Relaxed surfaces of SiZnTeO6 (P42nm)

Miller indices refer to the conventional cell with roughly a = 4.5 Å, c = 8.8 Å. A slab's termination, or an adsorbate's site, needn't be the most stable one. Unless it was free, the lattice is the bulk crystal's, which may come from another functional.

A (100) slab (36 O, 6 Si, 6 Te and 6 Zn atoms), relaxed in r2SCAN:
54
Lattice="4.4928 0 0 0 8.7379 0 0 0 27.4093" pbc="T T F"
O 0.527 4.479 6.947
O 0.5 1.008 7.024
O 0.894 7.254 7.31
Zn 0.209 2.723 7.737
Te 0.074 5.777 8.162
Si 0.18 8.668 8.158
O 3.577 7.378 8.771
O 3.535 1.288 8.884
O 3.383 4.48 8.935
O 1.273 0.036 9.449
O 1.388 2.992 9.494
O 1.321 5.666 9.557
Te 2.286 1.457 10.3
Si 2.256 4.367 10.329
Zn 2.343 7.271 10.39
O 3.093 3.018 11.114
O 3.196 5.657 11.179
O 3.272 0.088 11.275
O 0.945 1.308 11.709
O 1.019 4.435 11.665
O 0.867 7.356 11.777
Si 0.04 0.018 12.568
Zn 0.033 2.893 12.567
Te 0.038 5.804 12.593
O 3.642 1.307 13.437
O 3.7 7.364 13.38
O 3.555 4.444 13.531
O 1.309 0.075 13.878
O 1.453 2.995 14.029
O 1.396 5.676 13.973
Te 2.285 1.435 14.816
Si 2.287 4.387 14.841
Zn 2.279 7.262 14.842
O 3.113 2.987 15.632
O 3.265 0.066 15.744
O 3.192 5.677 15.701
O 1.025 4.457 16.134
O 0.95 1.288 16.23
O 0.846 7.387 16.295
Zn 0.097 2.902 17.019
Te 0.04 5.826 17.11
Si 0.01 8.736 17.08
O 3.567 1.297 17.852
O 3.635 7.361 17.916
O 3.519 4.405 17.96
O 1.137 0.111 18.474
O 1.289 5.657 18.525
O 1.331 3.01 18.638
Te 2.321 1.408 19.247
Si 2.426 4.299 19.251
Zn 2.456 7.092 19.673
O 3.141 2.886 20.099
O 2.746 5.377 20.386
O 2.773 0.11 20.463

A (110) slab (48 O, 8 Si, 8 Te and 8 Zn atoms), relaxed in r2SCAN:
72
Lattice="6.3537 0 0 0 8.7379 0 0 0 26.5023" pbc="T T F"
O 0 0.147 6.984
O 0 5.465 7.101
O 0 2.924 7.208
Zn 0 7.169 7.715
Te 0 1.383 8.334
Si 0 4.34 8.262
O 1.93 4.421 8.324
O 4.424 4.421 8.324
O 2.012 1.209 8.357
O 4.342 1.209 8.357
O 2.025 7.363 8.441
O 4.329 7.363 8.441
Zn 3.177 2.833 8.525
Te 3.177 5.811 8.669
Si 3.177 8.737 8.744
O 0 2.986 9.52
O 0 5.632 9.637
O 0 0.111 9.796
O 3.177 0.04 10.408
O 3.177 5.694 10.515
O 3.177 2.974 10.551
Si 0 0.009 11.538
Zn 0 2.894 11.513
Te 0 5.793 11.532
O 1.256 1.309 11.646
O 5.098 1.309 11.646
O 1.376 4.426 11.645
O 4.978 4.426 11.645
O 1.158 7.358 11.617
O 5.196 7.358 11.617
Te 3.177 1.449 11.749
Si 3.177 4.361 11.764
Zn 3.177 7.255 11.888
O 3.177 2.992 12.89
O 3.177 5.636 12.989
O 3.177 0.087 13.085
O 0 0.087 13.417
O 0 5.636 13.513
O 0 2.992 13.612
Zn 0 7.255 14.614
Si 0 4.361 14.739
Te 0 1.449 14.754
O 1.921 1.309 14.856
O 4.433 1.309 14.856
O 1.801 4.426 14.858
O 4.553 4.426 14.858
O 2.019 7.358 14.886
O 4.335 7.358 14.886
Si 3.177 0.009 14.964
Zn 3.177 2.894 14.99
Te 3.177 5.793 14.97
O 0 2.974 15.951
O 0 5.694 15.988
O 0 0.04 16.094
O 3.177 0.111 16.707
O 3.177 5.632 16.865
O 3.177 2.986 16.982
Te 0 5.811 17.833
Si 0 8.737 17.759
Zn 0 2.833 17.977
O 1.165 1.209 18.146
O 5.189 1.209 18.146
O 1.152 7.363 18.061
O 5.202 7.363 18.061
Te 3.177 1.383 18.168
Si 3.177 4.34 18.24
O 1.247 4.421 18.178
O 5.107 4.421 18.178
Zn 3.177 7.169 18.787
O 3.177 2.924 19.294
O 3.177 5.465 19.401
O 3.177 0.147 19.518

A (211) slab (72 O, 12 Si, 12 Te and 12 Zn atoms), relaxed in r2SCAN with the first 43 atoms held:
108
Lattice="9.8253 0 0 4.1088 9.1675 0 0 0 27.0242" pbc="T T F"
O 12.614 6.266 11.213
Si 4.905 3.306 11.307
Si 11.872 7.89 11.307
O 6.901 0.308 11.351
O 10.461 4.75 11.595
O 1.988 0.609 11.888
O 5.548 4.911 11.882
Zn 7.467 2.158 11.953
Zn 4.609 6.742 11.953
O 13.417 8.488 11.978
O 3.297 3.627 12.062
O 8.505 8.728 12.405
Te 10.056 0.998 12.605
O 8.209 3.929 12.599
Te 7.197 5.581 12.605
O 5.647 2.543 12.743
O 6.425 7.337 12.718
O 11.337 7.498 13.004
O 10.56 2.784 13.171
Si 9.817 4.407 13.265
O 8.955 5.992 13.309
Si 6.959 8.991 13.265
O 8.406 1.267 13.553
O 3.494 1.428 13.84
O 4.042 6.294 13.846
Zn 2.554 3.259 13.911
O 11.363 5.005 13.936
Zn 9.521 7.842 13.911
O 1.242 0.145 14.02
O 6.45 5.246 14.364
O 6.155 0.446 14.557
Te 5.143 2.099 14.563
Te 12.11 6.682 14.563
O 4.37 3.854 14.676
O 7.702 8.228 14.701
O 9.283 4.016 14.962
O 12.614 8.468 15.129
Si 7.763 0.924 15.223
Si 4.905 5.508 15.223
O 6.901 2.509 15.267
O 10.461 6.952 15.511
O 1.988 2.811 15.804
O 5.548 7.113 15.798
O 13.1 8.685 7.194
O 5.901 3.074 7.569
O 3.789 6.209 7.838
O 6.125 7.723 7.919
Zn 4.725 4.654 8.097
Zn 11.52 9.093 8.202
O 8.44 6.731 8.519
Te 4.32 7.872 8.525
O 8.24 1.784 8.618
O 6.593 5.239 8.664
O 5.7 0.242 8.84
Te 7.233 3.443 8.778
O 0.719 0.713 9.041
O 11.395 5.235 9.088
O 9.068 3.815 9.269
Si 6.972 6.95 9.298
Si 9.771 2.142 9.498
Zn 9.61 5.806 9.708
O 12.536 8.185 9.671
O 1.524 2.767 9.874
O 4.064 4.059 9.899
O 7.551 8.518 9.929
Zn 2.502 1.059 9.982
O 5.352 7.134 10.065
O 6.465 3.052 10.437
Te 2.262 4.512 10.627
Te 9.279 9.068 10.599
O 4.372 1.676 10.698
O 10.261 7.391 10.715
O 7.707 6.032 10.803
O 9.254 1.82 11.058
Zn 7.46 4.37 15.813
Zn 4.613 8.989 15.794
O 9.301 1.529 15.86
O 3.271 5.828 15.99
O 4.366 1.768 16.297
Te 10.085 3.165 16.515
O 2.265 0.357 16.637
O 8.194 6.133 16.612
Te 7.159 7.801 16.578
O 5.642 4.785 16.748
O 7.229 0.504 16.925
Si 9.855 6.668 17.037
Si 2.839 2.048 17.234
O 10.428 5.018 17.226
O 8.924 8.16 17.342
O 8.413 3.471 17.369
O 3.822 8.409 17.507
O 3.401 3.66 17.828
Zn 2.46 5.42 17.806
O 1.173 2.362 17.942
O 11.192 7.12 18.017
O 6.126 2.487 18.185
Zn 5.155 0.715 18.331
O 6.234 7.542 18.373
O 3.417 1.332 18.614
Te 5.174 4.197 18.561
Te 12.051 8.972 18.558
Si 7.654 2.895 18.715
O 4.123 6.024 18.731
Si 4.621 7.568 18.686
O 8.495 1.582 19.144
O 7.265 4.215 19.529
O 10.548 9.129 19.587
O 13.41 8.248 19.822

A (201) slab (60 O, 10 Si, 10 Te and 10 Zn atoms), relaxed in r2SCAN with the first 37 atoms held:
90
Lattice="4.4928 0 0 0 18.0441 0 0 0 26.4952" pbc="T T F"
O 3.534 11.388 11.163
O 1.431 9.865 11.259
Si 0 15.798 11.307
O 3.124 3.572 11.389
O 0.959 2.284 11.481
Te 2.246 8.154 11.661
O 3.678 14.25 11.75
O 1.368 12.472 11.864
Zn 0 0.545 12.024
O 0.815 5.075 12.347
O 3.205 6.597 12.251
Si 2.246 11.007 12.395
O 3.615 16.825 12.477
O 1.288 15.537 12.569
Te 0 3.363 12.749
O 3.062 9.459 12.838
O 0.878 7.681 12.952
Zn 2.246 13.798 13.112
O 3.534 1.806 13.338
O 1.431 0.284 13.435
Si 0 6.217 13.482
O 3.124 12.035 13.565
O 0.959 10.746 13.657
Te 2.246 16.617 13.837
O 3.678 4.669 13.926
O 1.368 2.891 14.04
Zn 0 9.007 14.2
O 3.205 15.06 14.426
O 0.815 13.537 14.523
Si 2.246 1.426 14.57
O 1.288 5.956 14.745
O 3.615 7.244 14.653
Te 0 11.826 14.924
O 3.062 17.922 15.014
O 0.878 16.144 15.128
Zn 2.246 4.217 15.288
O 3.534 10.269 15.514
O 0.436 3.448 7.015
Zn 4.347 1.705 7.813
O 3.474 0.095 8
O 0.846 6.148 8
O 1.504 16.472 8.24
O 0.461 8.601 8.374
Te 0.054 4.513 8.468
O 3.328 3.068 8.941
Zn 2.29 14.876 8.945
O 1.35 1.437 9.092
O 3.225 13.312 9.144
Si 0.102 7.299 9.23
O 0.829 11.904 9.236
Te 2.288 17.729 9.393
O 3.529 5.866 9.451
Zn 0.352 10.092 9.495
O 1.269 4.015 9.794
O 3.335 16.219 10.058
Si 2.2 2.511 10.233
O 3.505 8.339 10.247
O 0.868 14.635 10.237
O 1.232 7.021 10.462
Te 4.447 12.916 10.538
O 3.062 1.036 10.628
O 0.953 17.281 10.791
Zn 2.3 5.326 10.975
O 1.314 8.767 15.711
Si 4.486 14.642 15.678
O 3.124 2.475 15.787
O 0.953 1.198 15.857
Te 2.197 7.085 16.03
O 3.621 13.083 16.095
O 1.288 11.299 16.253
Zn 0.017 17.45 16.367
O 0.8 3.926 16.461
O 3.142 5.501 16.581
Si 2.368 9.846 16.658
O 3.595 15.663 16.85
O 1.191 14.312 16.974
Te 0.018 2.288 17.143
O 3.078 8.265 17.166
Si 0.002 5.057 17.365
O 0.933 6.375 17.459
Zn 2.348 12.353 17.631
O 3.55 0.784 17.766
O 1.407 17.349 17.756
O 2.62 10.534 18.074
Te 2.279 15.259 18.23
O 3.893 3.809 18.304
O 1.335 1.939 18.45
Si 2.122 0.479 18.636
O 2.962 13.642 18.845
O 2.49 18.033 20.073

A (111) slab (96 O, 16 Si, 16 Te and 16 Zn atoms), relaxed in r2SCAN with the first 54 atoms held:
144
Lattice="9.8253 0 0 -4.1088 12.0249 0 0 0 26.005" pbc="T T F"
O 4.846 0.438 11.134
O 4.101 2.62 11.134
Zn 3.358 4.505 11.1
O 2.792 6.45 11.134
O 2.046 8.632 11.134
Zn 1.304 10.517 11.1
O 7.705 5.99 11.543
O 5.65 12.002 11.543
Si 5.709 1.951 11.608
Si 3.654 7.963 11.608
O 1.538 3.883 11.722
O -0.516 9.895 11.722
O 7.254 1.167 12.048
O 6.451 3.516 12.048
O 5.2 7.179 12.048
O 4.397 9.529 12.048
Te 5.947 5.389 12.095
Te 3.892 11.402 12.095
O 2.341 0.8 12.374
O 0.287 6.812 12.374
Zn 8.271 2.826 12.593
Zn 6.217 8.839 12.593
O 4.298 4.826 12.904
O 2.243 10.838 12.904
Si 0.796 0.272 13.101
O 0.262 2.014 13.122
O -0.615 4.58 13.122
Si -1.259 6.284 13.101
O -1.793 8.026 13.122
O -2.669 10.592 13.122
O 5.174 1.768 13.341
O 3.12 7.78 13.341
Te 1.034 3.711 13.588
Te -1.02 9.723 13.588
O 6.959 5.735 13.71
O 4.905 11.747 13.71
Zn 3.358 1.147 14.086
O 2.792 3.093 14.12
O 2.046 5.275 14.12
Zn 1.304 7.16 14.086
O 0.737 9.105 14.12
O -0.008 11.287 14.12
O 7.705 2.633 14.529
O 5.65 8.645 14.529
Si 3.654 4.606 14.594
Si 1.6 10.618 14.594
O 1.538 0.526 14.708
O -0.516 6.538 14.708
O 6.451 0.159 15.034
O 5.2 3.822 15.034
O 4.397 6.172 15.034
O 3.145 9.834 15.034
Te 5.947 2.032 15.08
Te 3.892 8.044 15.08
O 2.246 6.862 6.475
O 3.785 2.185 6.649
O 0.636 8.942 6.798
O -0.118 11.529 6.754
O 1.577 0.595 7.304
Si 3.111 0.866 7.311
O 7.327 2.51 7.333
O -0.42 6.526 7.268
Si 0.933 7.313 7.279
O 5.306 8.538 7.307
Te 3.26 4.366 7.544
Zn 3.583 7.786 7.51
Te 1.098 10.482 7.722
Zn 5.526 1.966 7.825
O 2.921 9.882 8.02
O 6.282 0.027 8.084
O 4.298 5.982 8.075
O 5.015 3.858 8.173
O -0.019 3.343 8.513
O -2.112 9.364 8.555
O 3.786 1.106 8.837
Si 5.726 5.327 8.848
O 1.627 7.434 8.809
Si 3.667 11.329 8.816
Zn 0.694 0.233 8.946
O 8.573 0.81 8.899
O 7.295 4.624 8.926
Zn -1.341 6.261 8.901
O 6.533 6.835 8.932
O 5.211 10.616 8.906
Te 8.039 2.755 9.018
Te 5.945 8.748 9.029
O 2.401 4.139 9.242
O 0.285 10.194 9.356
O 6.401 2.183 9.908
O 4.325 8.196 9.904
O 1.483 1.919 10.04
O 0.31 5.392 10.026
Si 0.766 3.615 10.055
O -0.632 7.931 10.079
Si -1.362 9.609 10.119
O -1.821 11.383 10.097
O 5.148 5.127 10.395
O 3.09 11.127 10.367
Te 3.078 1.033 10.628
Te 1.02 7.079 10.605
O -0.813 3.074 10.696
O -2.919 9.081 10.725
O 0.272 3.451 15.386
O -1.782 9.464 15.386
Zn 6.237 5.432 15.523
Zn 4.182 11.444 15.525
O 4.295 1.472 15.83
O 2.24 7.485 15.83
O 9.14 1.139 16.062
Si 8.528 2.972 16.059
O 7.086 7.152 16.063
Si 6.474 8.985 16.059
O 3.046 4.451 16.246
O 7.984 4.667 16.159
O 0.991 10.463 16.245
O 5.93 10.68 16.159
Te 1.046 0.364 16.639
Te -1.008 6.376 16.638
O 6.913 2.315 16.702
O 4.858 8.328 16.702
O 2.087 1.966 17.096
O 0.73 5.751 17.147
O 0.033 7.978 17.097
O -1.324 11.764 17.147
Si 3.721 1.364 17.407
Si 1.667 7.377 17.407
Zn 0.982 3.7 17.546
Zn -1.072 9.713 17.546
O -0.774 2.957 17.684
O -2.828 8.969 17.684
Te 3.629 4.695 17.991
Te 1.574 10.707 17.991
Zn 8.335 1.116 18.1
O 4.248 2.836 18.088
O 5.334 5.387 18.102
Zn 6.28 7.128 18.1
O 2.194 8.848 18.088
O 3.279 11.4 18.099
O 4.945 0.505 18.168
O 2.891 6.517 18.169
O 0.288 0.307 18.341
O -1.766 6.319 18.341
O 2.206 4.151 19.027
O 0.152 10.163 19.027
